Relaxed structures from a DFT study of interstitial H near the interface of GeO2 on Ge(001)

They can include metastable forms and reference structures, such as a clean host or a free molecule. Learned potentials proposed many of the starting structures, and made any amorphous part.

A periodic cell (Ge124H7O63, charge -1), relaxed in r2SCAN:
194
Lattice="11.3532 0 0 0 11.3532 0 0.4811 -0.3806 28.5721" pbc="T T T"
H 4.345 9.285 0.018
O 4.996 4.852 0.068
O 5.787 0.587 0.54
O 8.566 8.243 0.748
O 3.154 2.843 0.778
H 11.136 5.44 0.979
Ge 2.019 7.447 1.248
Ge 7.208 1.383 1.274
Ge 9.749 9.487 1.274
Ge 1.96 1.667 1.398
Ge 3.853 9.178 1.443
Ge 4.273 4.044 1.473
Ge 10.174 4.372 1.494
Ge 7.441 7.126 1.623
Ge 0.184 8.41 2.617
Ge 8.594 11.202 2.614
Ge 0.173 2.762 2.72
Ge 2.934 5.645 2.71
Ge 3.044 11.191 2.659
Ge 5.909 2.802 2.79
Ge 5.723 8.368 2.82
Ge 8.733 5.608 2.988
Ge 4.48 1.267 4.116
Ge 10.063 1.273 4.053
Ge 1.516 9.892 4.109
Ge 7.178 9.87 4.136
Ge 1.544 4.208 4.159
Ge 4.388 6.918 4.24
Ge 10.208 7.058 4.229
Ge 7.252 4.179 4.281
Ge 3.014 2.735 5.498
Ge 2.953 8.433 5.543
Ge 8.669 8.469 5.535
Ge 8.701 2.699 5.567
Ge 0.194 5.595 5.65
Ge 0.106 11.265 5.554
Ge 5.843 11.267 5.622
Ge 5.806 5.555 5.678
Ge 1.564 1.342 6.934
Ge 7.277 1.317 7.023
Ge 4.389 4.11 7.033
Ge 10.097 4.147 6.997
Ge 1.601 7.016 7.038
Ge 7.266 7.035 6.978
Ge 4.393 9.831 6.983
Ge 10.061 9.856 7.01
Ge 2.971 -0.083 8.366
Ge 0.175 2.741 8.407
Ge 5.841 2.72 8.431
Ge 3.004 5.576 8.45
Ge 8.664 5.588 8.379
Ge 5.835 8.427 8.41
Ge 11.494 8.421 8.414
Ge 8.67 -0.092 8.46
Ge 4.389 1.304 9.818
Ge 10.117 1.328 9.849
Ge 7.256 4.184 9.809
Ge 10.07 6.988 9.826
Ge 1.581 9.844 9.803
Ge 1.575 4.149 9.859
Ge 4.446 6.996 9.853
Ge 7.233 9.84 9.866
Ge 11.541 -0.115 11.245
Ge 8.69 2.79 11.214
Ge 11.49 5.575 11.246
Ge 3.021 8.455 11.231
Ge 5.769 -0.108 11.259
Ge 3.012 2.727 11.27
Ge 5.848 5.56 11.269
Ge 8.66 8.4 11.264
Ge 7.197 1.398 12.556
Ge 1.59 7.017 12.599
Ge 1.629 1.257 12.683
Ge 4.427 4.152 12.71
Ge 10.094 4.166 12.7
Ge 7.227 6.992 12.698
Ge 10.117 9.821 12.654
Ge 4.381 9.847 12.758
Ge 8.594 -0.056 13.876
Ge 11.564 2.687 14.03
Ge 2.973 5.615 14.045
Ge 5.829 2.702 14.136
Ge 8.671 5.608 14.114
Ge 0.237 8.399 14.084
Ge 5.801 8.406 14.144
Ge 3.015 -0.081 14.268
Ge 10.063 1.244 15.319
Ge 1.638 4.108 15.431
Ge 7.229 9.956 15.382
Ge 7.26 4.164 15.523
Ge 10.175 6.973 15.505
Ge 4.271 7.047 15.578
Ge 4.605 1.197 15.712
Ge 1.585 9.771 15.689
Ge 9.137 8.954 16.494
Ge 8.964 2.888 16.739
Ge 10.895 10.748 16.656
Ge 3.359 3.02 16.849
Ge 11.369 5.272 16.819
Ge 5.634 5.468 16.825
Ge 6.35 0.082 17.145
O 10.124 4.097 17.28
Ge 3.022 8.455 17.276
O 4.468 4.28 17.476
H 0.619 5.67 18.146
O 6.41 6.417 18.125
O 8.44 8.792 18.135
O 10.813 0.139 18.288
O 8.504 2.157 18.295
O 2.492 2.506 18.319
Ge 4.853 9.819 18.288
O 2.153 7.458 18.568
O 3.91 11.047 19.192
O 10.728 7.475 19.317
O 6.708 3.872 19.495
Ge 9.23 8.362 19.623
O 5.526 8.75 19.582
Ge 6.372 7.229 19.678
O 1.136 9.756 19.68
Ge 8.229 3.017 19.774
Ge 1.004 8.014 19.772
Ge 11.082 10.784 19.848
Ge 2.576 2.972 19.993
O 9.583 4.044 20.166
O 3.824 4.159 20.276
O 1.093 3.789 20.407
O 7.98 7.437 20.4
O 9.751 9.812 20.47
Ge 5.495 4.414 20.656
Ge 3.915 0.236 20.828
O 11.43 0.75 20.904
O 5.639 6.141 20.866
O 2.778 1.549 20.985
O 8.019 1.91 21.112
O 5.523 0.774 21.256
Ge 10.935 3.916 21.258
O 1.276 7.593 21.456
H 7.2 10.205 21.724
O 3.47 10.257 21.863
H 7.887 10.44 21.877
Ge 6.542 1.931 22.053
O 5.888 3.559 22.14
O 10.881 5.439 22.071
O 10.68 2.769 22.547
O 5.639 8.401 22.535
Ge 11.189 1.104 22.591
Ge 0.425 6.748 22.74
Ge 4.393 9.511 23.128
O 9.996 0.015 23.204
O 3.368 2.807 23.529
O 10.444 7.584 23.571
O 1.226 0.965 23.652
O 6.962 1.528 23.685
O 7.694 6.441 23.671
Ge 6.097 7.186 23.737
H 3.871 3.543 23.899
O 4.656 6.15 23.944
O 1.684 6.268 23.868
O 3.204 8.645 24.074
O 5.021 10.822 24.106
Ge 2.068 2.222 24.529
Ge 3.17 6.957 24.518
Ge 6.549 0.112 24.605
Ge 9.235 6.75 24.559
O 7.919 10.375 24.657
O 0.988 3.556 24.841
Ge 9.522 -0.251 24.873
O 10.031 5.271 25.069
O 6.023 8.255 25.139
O 10.505 9.814 25.503
H 9.528 1.002 25.722
Ge 11.233 4.328 25.93
O 2.784 1.503 25.954
O 8.739 7.665 25.985
O 6.381 0.707 26.247
O 3.074 6.737 26.254
Ge 7.094 8.041 26.488
O 1.716 10.161 26.475
O 10.371 3.026 26.745
O 11.778 7.731 26.88
Ge 11.517 9.453 26.852
Ge 2.644 0.159 27.043
O 0.855 5.114 27.164
O 6.399 6.628 27.24
Ge 1.721 6.644 27.392
O 6.901 9.479 27.467
O 4.186 10.794 27.453
Ge 5.928 10.961 27.515
O 8.11 4.366 27.613
Ge 9.353 3.243 28.17
Ge 6.944 5.431 28.402
O 10.783 9.935 28.372
O 1.76 0.687 28.457
O 8.601 1.668 28.472

A periodic cell (Ge124H7O63, charge -1), relaxed in r2SCAN:
194
Lattice="11.3532 0 0 0 11.3532 0 0.4811 -0.3806 28.5721" pbc="T T T"
H 4.334 9.267 0.044
O 5.001 4.811 0.102
O 5.781 0.565 0.566
O 3.153 2.814 0.81
O 8.567 8.216 0.777
H 11.135 5.412 1.005
Ge 7.205 1.355 1.303
Ge 2.023 7.419 1.279
Ge 9.752 9.457 1.311
Ge 1.959 1.637 1.429
Ge 4.273 4.011 1.508
Ge 10.174 4.344 1.525
Ge 3.853 9.152 1.473
Ge 7.445 7.099 1.655
Ge 8.593 11.175 2.644
Ge 0.173 2.734 2.75
Ge 2.936 5.617 2.742
Ge 0.187 8.38 2.65
Ge 3.043 11.162 2.691
Ge 5.909 2.771 2.825
Ge 5.724 8.342 2.848
Ge 8.735 5.581 3.02
Ge 4.479 1.235 4.149
Ge 10.062 1.248 4.083
Ge 1.516 9.865 4.14
Ge 1.545 4.18 4.189
Ge 7.178 9.843 4.165
Ge 7.252 4.154 4.31
Ge 4.389 6.893 4.27
Ge 10.212 7.029 4.262
Ge 3.015 2.706 5.527
Ge 8.7 2.675 5.597
Ge 2.955 8.408 5.575
Ge 8.671 8.443 5.563
Ge 0.107 11.241 5.584
Ge 5.807 5.531 5.708
Ge 0.196 5.566 5.681
Ge 5.843 11.236 5.654
Ge 1.564 1.316 6.967
Ge 7.274 1.295 7.049
Ge 10.098 4.121 7.029
Ge 7.268 7.011 7.008
Ge 4.394 9.803 7.019
Ge 10.06 9.832 7.038
Ge 4.389 4.084 7.06
Ge 1.603 6.987 7.069
Ge 2.972 -0.108 8.399
Ge 0.176 2.717 8.441
Ge 8.666 5.566 8.41
Ge 0.142 8.397 8.438
Ge 5.838 8.398 8.443
Ge 8.669 -0.109 8.482
Ge 5.836 2.693 8.459
Ge 3.007 5.546 8.479
Ge 7.258 4.154 9.833
Ge 1.581 9.813 9.829
Ge 4.383 1.289 9.852
Ge 10.117 1.303 9.878
Ge 1.578 4.123 9.895
Ge 4.449 6.961 9.883
Ge 10.072 6.969 9.856
Ge 7.229 9.832 9.887
Ge 8.694 2.771 11.245
Ge 0.2 -0.129 11.265
Ge 5.752 -0.138 11.287
Ge 2.988 2.685 11.319
Ge 5.846 5.514 11.299
Ge 11.495 5.557 11.277
Ge 3.035 8.433 11.253
Ge 8.659 8.396 11.279
Ge 7.186 1.378 12.576
Ge 1.603 6.997 12.626
Ge 1.658 1.171 12.748
Ge 10.097 4.152 12.734
Ge 7.231 6.973 12.695
Ge 10.136 9.801 12.668
Ge 4.417 4.111 12.752
Ge 4.31 9.883 12.791
Ge 8.618 -0.051 13.877
Ge 11.564 2.638 14.034
Ge 2.975 5.588 14.086
Ge 8.705 5.651 14.138
Ge 0.27 8.4 14.112
Ge 5.748 8.376 14.073
Ge 5.905 2.748 14.175
Ge 3.19 0.084 14.413
Ge 7.325 9.788 15.266
Ge 10.04 1.249 15.358
Ge 1.643 4.05 15.444
Ge 10.244 6.953 15.527
Ge 7.284 4.26 15.553
Ge 4.267 7.063 15.591
Ge 1.596 9.854 15.641
Ge 5.145 1.659 16.263
Ge 9.198 8.907 16.528
Ge 10.902 10.756 16.678
Ge 8.956 2.928 16.755
Ge 11.406 5.235 16.848
Ge 5.616 5.533 16.895
Ge 3.34 3.129 17.003
Ge 6.206 10.955 17.034
H 6.118 2.524 17.144
Ge 2.889 8.431 17.235
O 10.165 4.07 17.335
O 4.304 4.535 17.583
H 7.24 0.113 18.038
O 8.409 8.766 18.131
H 0.658 5.647 18.172
O 6.412 6.444 18.209
O 10.831 0.15 18.311
O 8.485 2.167 18.298
O 2.411 2.614 18.432
Ge 4.67 9.667 18.38
O 2.077 7.468 18.581
O 3.948 11.071 19.215
O 10.667 7.497 19.37
O 6.722 3.87 19.558
Ge 9.178 8.405 19.649
O 5.405 8.692 19.689
Ge 8.243 2.998 19.798
Ge 6.337 7.218 19.775
Ge 0.95 8.012 19.811
O 1.093 9.755 19.771
Ge 11.049 10.809 19.883
Ge 2.576 2.98 20.124
O 9.613 4 20.201
O 3.853 4.138 20.376
O 7.934 7.515 20.472
O 9.667 9.882 20.466
O 1.133 3.793 20.648
Ge 5.523 4.386 20.744
Ge 3.952 0.208 20.875
O 11.417 0.778 20.934
O 2.824 1.52 21.049
O 5.673 6.109 20.98
O 8.038 1.859 21.111
O 5.575 0.683 21.325
Ge 10.906 3.892 21.366
O 1.249 7.534 21.473
O 3.487 10.209 21.871
Ge 6.585 1.877 22.088
O 5.926 3.499 22.203
O 10.811 5.421 22.163
Ge 11.178 1.084 22.635
O 10.6 2.729 22.632
O 5.685 8.403 22.575
Ge 0.407 6.723 22.784
O 10.035 -0.067 23.226
Ge 4.409 9.484 23.153
O 3.378 2.808 23.571
O 10.449 7.578 23.631
O 1.239 0.964 23.664
O 7.017 1.466 23.713
O 7.702 6.416 23.707
Ge 6.108 7.164 23.767
O 1.686 6.242 23.889
H 3.891 3.525 23.96
O 4.661 6.13 23.953
O 3.212 8.615 24.084
O 5.012 10.806 24.133
Ge 3.173 6.928 24.538
Ge 6.556 0.062 24.631
Ge 2.072 2.213 24.56
Ge 9.237 6.729 24.605
O 7.913 10.307 24.634
Ge 9.511 -0.31 24.882
O 0.982 3.54 24.863
O 10.031 5.251 25.116
O 6.012 8.217 25.18
O 10.477 9.771 25.56
H 9.485 0.957 25.712
O 2.782 1.492 25.986
Ge 11.234 4.304 25.968
O 8.729 7.629 26.034
O 6.408 0.66 26.271
O 3.081 6.708 26.273
Ge 7.083 8.003 26.53
O 1.702 10.158 26.479
O 10.377 2.997 26.778
O 11.794 7.709 26.907
Ge 11.521 9.428 26.889
Ge 2.643 0.14 27.066
O 0.865 5.088 27.195
O 6.386 6.595 27.284
Ge 1.733 6.617 27.421
O 6.899 9.448 27.501
O 4.187 10.768 27.458
Ge 5.927 10.93 27.545
O 8.112 4.339 27.642
Ge 9.353 3.214 28.201
Ge 6.945 5.396 28.439
O 10.804 9.907 28.416
O 1.764 0.656 28.486
O 8.599 1.639 28.501

A periodic cell (Ge124H7O63, charge -1), relaxed in r2SCAN:
194
Lattice="11.3532 0 0 0 11.3532 0 0.4811 -0.3806 28.5721" pbc="T T T"
H 4.323 9.286 0.042
O 4.984 4.83 0.094
O 5.769 0.58 0.562
O 3.14 2.826 0.804
O 8.555 8.226 0.771
H 11.117 5.428 1.001
Ge 7.194 1.369 1.3
Ge 2.013 7.436 1.274
Ge 9.74 9.469 1.301
Ge 1.949 1.649 1.428
Ge 4.259 4.027 1.501
Ge 10.158 4.359 1.521
Ge 3.842 9.17 1.471
Ge 7.431 7.111 1.651
Ge 0.172 8.393 2.644
Ge 8.58 11.186 2.636
Ge 0.156 2.747 2.741
Ge 2.921 5.631 2.735
Ge 3.03 11.178 2.693
Ge 5.895 2.788 2.818
Ge 5.71 8.354 2.843
Ge 8.719 5.594 3.018
Ge 4.466 1.255 4.146
Ge 10.046 1.261 4.075
Ge 1.499 9.878 4.137
Ge 1.524 4.196 4.179
Ge 7.163 9.858 4.158
Ge 7.234 4.168 4.308
Ge 4.372 6.907 4.265
Ge 10.194 7.045 4.258
Ge 2.993 2.724 5.516
Ge 8.684 2.687 5.591
Ge 2.936 8.419 5.571
Ge 8.652 8.456 5.558
Ge 5.828 11.251 5.647
Ge 11.44 11.254 5.579
Ge 5.786 5.545 5.705
Ge 0.177 5.58 5.676
Ge 1.544 1.333 6.957
Ge 7.258 1.307 7.046
Ge 10.077 4.135 7.024
Ge 7.247 7.026 7.003
Ge 4.376 9.819 7.008
Ge 10.04 9.846 7.032
Ge 4.358 4.103 7.051
Ge 1.58 7.002 7.066
Ge 2.949 -0.097 8.387
Ge 0.159 2.733 8.433
Ge 5.807 2.707 8.44
Ge 8.641 5.577 8.404
Ge 5.815 8.417 8.437
Ge 11.469 8.409 8.435
Ge 8.652 -0.1 8.483
Ge 2.982 5.565 8.481
Ge 4.363 1.296 9.839
Ge 7.215 4.168 9.812
Ge 1.564 9.826 9.82
Ge 10.101 1.319 9.871
Ge 1.554 4.138 9.895
Ge 4.425 6.989 9.882
Ge 10.052 6.975 9.851
Ge 7.215 9.832 9.89
Ge 8.658 2.789 11.212
Ge 5.747 -0.112 11.279
Ge 11.535 -0.126 11.258
Ge 2.995 2.713 11.306
Ge 5.814 5.532 11.285
Ge 11.468 5.571 11.28
Ge 2.987 8.433 11.265
Ge 8.638 8.391 11.286
Ge 7.172 1.401 12.571
Ge 1.562 1.285 12.718
Ge 10.04 4.159 12.702
Ge 1.585 6.983 12.655
Ge 7.198 6.965 12.701
Ge 10.112 9.816 12.66
Ge 4.369 4.174 12.751
Ge 4.344 9.859 12.773
Ge 8.596 -0.048 13.87
Ge 5.836 2.756 14.137
Ge 11.539 2.767 14.059
Ge 8.68 5.632 14.136
Ge 5.727 8.341 14.111
Ge 11.571 8.388 14.1
Ge 2.838 5.493 14.155
Ge 2.951 -0.075 14.292
Ge 10.063 1.246 15.312
Ge 7.349 9.749 15.252
Ge 7.278 4.185 15.545
Ge 1.806 3.762 15.611
Ge 10.265 6.892 15.557
Ge 4.236 6.97 15.578
Ge 4.574 1.249 15.651
Ge 1.55 9.768 15.718
Ge 9.213 8.875 16.537
Ge 8.964 2.877 16.745
Ge 10.876 10.763 16.68
Ge 11.485 5.103 16.804
Ge 6.093 11.036 16.816
Ge 5.678 5.503 16.872
O 10.088 4.104 17.303
Ge 2.967 8.383 17.258
O 4.457 4.39 17.515
Ge 4.19 2.632 17.645
H 7.005 0.508 17.723
H 0.59 5.639 18.151
O 6.413 6.508 18.162
O 8.428 8.835 18.151
O 10.805 0.161 18.313
O 8.421 2.181 18.299
Ge 4.728 9.716 18.35
O 2.595 2.569 18.457
O 2.123 7.448 18.594
H 5.215 2.142 18.688
O 3.976 11.09 19.213
O 10.691 7.506 19.344
O 6.809 4.011 19.596
Ge 9.21 8.418 19.65
Ge 6.374 7.253 19.743
O 5.509 8.771 19.652
O 1.117 9.756 19.704
Ge 8.273 3.043 19.796
Ge 0.972 8.014 19.791
Ge 11.078 10.809 19.875
Ge 2.63 2.975 20.156
O 9.692 3.985 20.155
O 3.89 4.17 20.38
O 7.973 7.502 20.456
O 9.718 9.873 20.495
O 1.17 3.788 20.606
Ge 5.555 4.448 20.759
Ge 3.999 0.217 20.88
O 11.487 0.762 20.932
O 5.661 6.178 20.955
O 2.892 1.538 21.116
O 8.056 1.917 21.118
O 5.623 0.684 21.341
Ge 10.955 3.895 21.347
O 1.249 7.574 21.469
O 3.521 10.209 21.856
Ge 6.603 1.912 22.091
O 10.85 5.423 22.144
O 5.94 3.533 22.206
Ge 11.221 1.085 22.626
O 10.649 2.732 22.61
O 5.708 8.428 22.579
Ge 0.42 6.74 22.773
O 10.06 -0.049 23.214
Ge 4.429 9.504 23.157
O 3.392 2.852 23.598
O 10.454 7.582 23.62
O 1.271 0.974 23.672
O 7.027 1.506 23.721
O 7.709 6.43 23.706
Ge 6.12 7.186 23.769
O 1.7 6.263 23.878
H 3.889 3.575 24
O 4.673 6.153 23.95
O 3.229 8.638 24.088
O 5.023 10.834 24.131
Ge 3.183 6.95 24.535
Ge 6.567 0.093 24.627
Ge 2.085 2.233 24.571
Ge 9.245 6.742 24.603
O 7.924 10.338 24.616
Ge 9.524 -0.288 24.868
O 0.978 3.548 24.867
O 10.034 5.261 25.112
O 6.025 8.239 25.181
O 10.478 9.783 25.547
H 9.506 0.978 25.699
O 2.788 1.514 26.001
Ge 11.233 4.315 25.97
O 8.737 7.642 26.033
O 6.419 0.677 26.272
O 3.084 6.72 26.269
Ge 7.092 8.018 26.532
O 1.699 10.174 26.47
O 10.371 3.012 26.779
O 11.795 7.722 26.892
Ge 11.519 9.441 26.879
Ge 2.645 0.149 27.064
O 0.866 5.102 27.194
O 6.386 6.61 27.278
Ge 1.733 6.632 27.414
O 4.191 10.772 27.44
O 6.907 9.463 27.503
Ge 5.93 10.942 27.539
O 8.096 4.346 27.636
Ge 9.341 3.227 28.198
Ge 6.934 5.408 28.435
O 10.795 9.914 28.404
O 1.763 0.65 28.488
O 8.592 1.65 28.499

A periodic cell (Ge124H7O63, charge -1), relaxed in r2SCAN:
194
Lattice="11.3532 0 0 0 11.3532 0 0.4811 -0.3806 28.5721" pbc="T T T"
O 5.003 4.811 0.119
H 4.339 9.27 0.072
O 5.783 0.572 0.576
O 3.146 2.829 0.825
O 8.562 8.227 0.799
H 11.125 5.432 1.022
Ge 7.199 1.363 1.321
Ge 2.023 7.433 1.304
Ge 9.745 9.471 1.324
Ge 1.955 1.649 1.443
Ge 4.268 4.022 1.525
Ge 10.169 4.364 1.549
Ge 3.852 9.167 1.499
Ge 7.439 7.111 1.675
Ge 0.182 8.398 2.664
Ge 3.04 11.181 2.711
Ge 8.591 11.189 2.66
Ge 0.172 2.753 2.766
Ge 5.904 2.787 2.839
Ge 2.937 5.633 2.761
Ge 5.723 8.358 2.872
Ge 8.731 5.601 3.044
Ge 10.057 1.268 4.097
Ge 4.475 1.261 4.168
Ge 1.542 4.202 4.206
Ge 1.507 9.885 4.154
Ge 7.175 9.866 4.185
Ge 7.244 4.173 4.326
Ge 4.385 6.91 4.289
Ge 10.206 7.055 4.281
Ge 3.011 2.733 5.547
Ge 8.696 2.696 5.607
Ge 2.947 8.43 5.583
Ge 8.667 8.467 5.585
Ge 0.1 11.263 5.6
Ge 0.191 5.592 5.697
Ge 5.802 5.552 5.726
Ge 5.843 11.268 5.67
Ge 1.556 1.342 6.979
Ge 10.086 4.147 7.036
Ge 7.259 7.037 7.025
Ge 4.385 9.833 7.016
Ge 7.274 1.325 7.072
Ge 4.383 4.112 7.083
Ge 1.596 7.018 7.084
Ge 10.055 9.859 7.06
Ge 2.972 -0.079 8.402
Ge 0.164 2.746 8.445
Ge 8.66 5.591 8.421
Ge 5.825 8.44 8.443
Ge 8.664 -0.084 8.508
Ge 5.839 2.73 8.482
Ge 2.997 5.579 8.495
Ge 11.489 8.425 8.461
Ge 1.583 9.855 9.839
Ge 4.386 1.308 9.858
Ge 10.11 1.342 9.895
Ge 1.558 4.154 9.898
Ge 7.249 4.203 9.862
Ge 4.435 7.017 9.885
Ge 10.061 6.991 9.869
Ge 7.216 9.85 9.903
Ge 0.195 -0.098 11.275
Ge 5.761 -0.098 11.308
Ge 3.007 2.737 11.298
Ge 8.681 2.804 11.268
Ge 5.84 5.603 11.306
Ge 11.482 5.583 11.291
Ge 8.644 8.412 11.293
Ge 3.008 8.46 11.274
Ge 7.184 1.411 12.611
Ge 1.576 7.026 12.648
Ge 1.628 1.276 12.725
Ge 4.402 4.196 12.711
Ge 10.122 9.827 12.654
Ge 10.085 4.183 12.754
Ge 7.218 7.027 12.756
Ge 4.37 9.85 12.799
Ge 8.636 -0.041 13.88
Ge 11.57 2.706 14.077
Ge 5.799 2.778 14.133
Ge 2.974 5.637 14.09
Ge 11.561 8.416 14.11
Ge 8.652 5.631 14.164
Ge 5.747 8.39 14.216
Ge 2.944 -0.132 14.298
Ge 10.076 1.261 15.356
Ge 7.303 9.904 15.353
Ge 1.597 4.17 15.479
Ge 10.153 7.004 15.547
Ge 4.442 1.328 15.627
Ge 7.23 4.203 15.569
Ge 4.207 7.06 15.678
Ge 1.551 9.716 15.755
H 7.336 1.428 16.131
Ge 9.148 8.97 16.595
Ge 6.381 0.325 16.705
Ge 8.931 2.892 16.747
Ge 10.9 10.772 16.713
Ge 3.279 3.078 16.909
Ge 11.316 5.304 16.875
Ge 5.609 5.485 16.901
O 10.064 4.134 17.299
O 4.483 4.24 17.523
Ge 2.921 8.398 17.455
H 6.581 0.481 18.205
H 0.562 5.669 18.211
O 8.394 8.771 18.203
O 8.547 2.131 18.314
O 6.38 6.34 18.265
Ge 4.975 9.619 18.29
O 10.85 0.148 18.352
O 2.459 2.5 18.377
O 2.015 7.321 18.667
O 4.151 11.007 19.136
O 10.636 7.433 19.456
O 6.786 3.812 19.573
Ge 9.167 8.369 19.712
O 5.399 8.6 19.747
O 1.084 9.679 19.731
Ge 8.315 2.961 19.814
Ge 6.335 7.144 19.83
Ge 0.924 7.941 19.881
Ge 11.07 10.76 19.905
Ge 2.645 2.892 20.067
O 9.693 3.955 20.201
O 3.899 4.081 20.295
O 7.942 7.442 20.514
O 9.682 9.853 20.507
O 1.197 3.694 20.607
Ge 5.558 4.303 20.739
Ge 4.066 0.116 20.793
O 11.496 0.698 20.971
O 2.948 1.443 20.986
O 5.707 6.014 21.037
O 8.114 1.825 21.131
O 5.677 0.554 21.34
Ge 10.99 3.834 21.36
O 1.231 7.564 21.566
O 3.537 10.155 21.817
Ge 6.643 1.793 22.08
O 5.914 3.385 22.189
O 10.902 5.357 22.17
O 10.667 2.684 22.632
O 5.708 8.343 22.592
Ge 11.211 1.03 22.657
Ge 0.413 6.687 22.842
Ge 4.43 9.447 23.124
O 10.036 -0.091 23.242
O 3.362 2.779 23.563
O 1.253 0.91 23.711
O 7.068 1.407 23.716
O 10.423 7.521 23.652
O 7.693 6.355 23.77
Ge 6.108 7.122 23.805
H 3.881 3.501 23.939
O 4.656 6.101 24.009
O 1.679 6.229 23.972
O 3.223 8.598 24.067
O 5.029 10.762 24.121
Ge 6.568 0.015 24.632
Ge 2.082 2.179 24.579
Ge 3.179 6.929 24.576
Ge 9.228 6.688 24.652
O 7.927 10.261 24.67
O 0.989 3.501 24.896
Ge 9.52 11.011 24.899
O 10.045 5.221 25.159
O 6.019 8.201 25.201
O 10.505 9.742 25.561
H 9.496 0.919 25.739
O 2.806 1.47 26.005
Ge 11.26 4.282 26.002
O 8.733 7.605 26.075
O 6.404 0.634 26.267
O 3.093 6.76 26.319
O 1.714 10.13 26.523
Ge 7.085 7.997 26.554
O 10.398 2.988 26.826
Ge 11.521 9.416 26.915
O 11.778 7.695 26.973
Ge 2.649 0.125 27.09
O 0.905 5.074 27.214
O 6.378 6.595 27.313
Ge 1.741 6.618 27.452
O 6.901 9.439 27.529
O 4.191 10.759 27.494
Ge 5.932 10.923 27.557
O 8.117 4.347 27.663
Ge 9.355 3.221 28.229
O 10.783 9.921 28.425
O 1.765 0.655 28.504
O 8.598 1.649 28.526
Ge 6.945 5.399 28.461
